Relaxed crystal structures

NiMn2F6 (P42/mnm), relaxed in r2SCAN+U:
{"group": "P4_2/mnm", "cell": {"a": 4.816, "c": 9.701}, "sites": [["Ni", "2a", 0, 0, 0], ["Mn", "4e", 0, 0, 0.3337], ["F", "4f", 0.2954, 0.2954, 0], ["F", "8j", 0.3085, 0.3085, 0.3406]]}

Cu2NiF6 (P21/c), relaxed in r2SCAN+U:
{"group": "P2_1/n", "cell": {"a": 4.598, "b": 4.598, "c": 9.611, "beta": 94.36}, "sites": [["Ni", "2a", 0, 0, 0], ["Cu", "4e", 0.9975, 0.9852, 0.3324], ["F", "4e", 0.3041, 0.2954, 0.0124], ["F", "4e", 0.2907, 0.2792, 0.3448], ["F", "4e", 0.6964, 0.6826, 0.3296]]}

CsNiFeF6 (P-4m2), relaxed in r2SCAN+U:
{"group": "P-4m2", "cell": {"a": 7.333, "c": 10.449}, "sites": [["Cs", "1b", 0.5, 0.5, 0], ["Cs", "1d", 0, 0, 0.5], ["Cs", "2g", 0, 0.5, 0.204], ["Ni", "4j", 0.2444, 0, 0.123], ["Fe", "4k", 0.2474, 0.5, 0.6287], ["F", "2e", 0, 0, 0.1989], ["F", "4h", 0.2002, 0.2002, 0], ["F", "2f", 0.5, 0.5, 0.3103], ["F", "4i", 0.3145, 0.3145, 0.5], ["F", "2g", 0, 0.5, 0.9319], ["F", "2g", 0, 0.5, 0.554], ["F", "8l", 0.3071, 0.195, 0.2591]]}

NiFeF6 (P-1), relaxed in r2SCAN+U:
{"group": "P-1", "cell": {"a": 7.18, "b": 7.21, "c": 7.224, "alpha": 86.82, "beta": 85.96, "gamma": 86.65}, "sites": [["Ni", "1a", 0, 0, 0], ["Ni", "1b", 0, 0, 0.5], ["Ni", "1c", 0, 0.5, 0], ["Ni", "1e", 0.5, 0.5, 0], ["Fe", "1d", 0.5, 0, 0], ["Fe", "1f", 0.5, 0, 0.5], ["Fe", "1g", 0, 0.5, 0.5], ["Fe", "1h", 0.5, 0.5, 0.5], ["F", "2i", 0.0601, 0.7604, 0.9444], ["F", "2i", 0.0607, 0.4477, 0.7488], ["F", "2i", 0.0646, 0.9415, 0.2632], ["F", "2i", 0.0676, 0.2511, 0.4428], ["F", "2i", 0.2399, 0.0614, 0.9375], ["F", "2i", 0.2408, 0.9355, 0.5619], ["F", "2i", 0.249, 0.5677, 0.435], ["F", "2i", 0.2623, 0.4409, 0.0599], ["F", "2i", 0.4334, 0.2483, 0.567], ["F", "2i", 0.4375, 0.5673, 0.7512], ["F", "2i", 0.4395, 0.7508, 0.0688], ["F", "2i", 0.4398, 0.0672, 0.2517]]}

Ni2MnF6 (P42/mnm), relaxed in PBEsol:
{"group": "P4_2/mnm", "cell": {"a": 4.719, "c": 9.263}, "sites": [["Mn", "2a", 0, 0, 0], ["Ni", "4e", 0, 0, 0.3328], ["F", "4f", 0.3068, 0.3068, 0], ["F", "8j", 0.2986, 0.2986, 0.3296]]}

NiMn2F6 (P-421m), relaxed in PBEsol:
{"group": "P-42_1m", "cell": {"a": 4.775, "c": 19.22}, "sites": [["Mn", "2c", 0, 0.5, 0.0441], ["Mn", "2c", 0, 0.5, 0.2185], ["Mn", "2c", 0, 0.5, 0.8702], ["Mn", "2c", 0, 0.5, 0.6967], ["Ni", "2c", 0, 0.5, 0.3844], ["Ni", "2c", 0, 0.5, 0.5382], ["F", "4e", 0.3053, 0.8053, 0.0437], ["F", "4e", 0.3058, 0.8058, 0.2175], ["F", "4e", 0.3056, 0.8056, 0.8696], ["F", "4e", 0.3047, 0.8047, 0.6952], ["F", "4e", 0.2979, 0.7979, 0.3849], ["F", "4e", 0.3003, 0.8003, 0.5384]]}
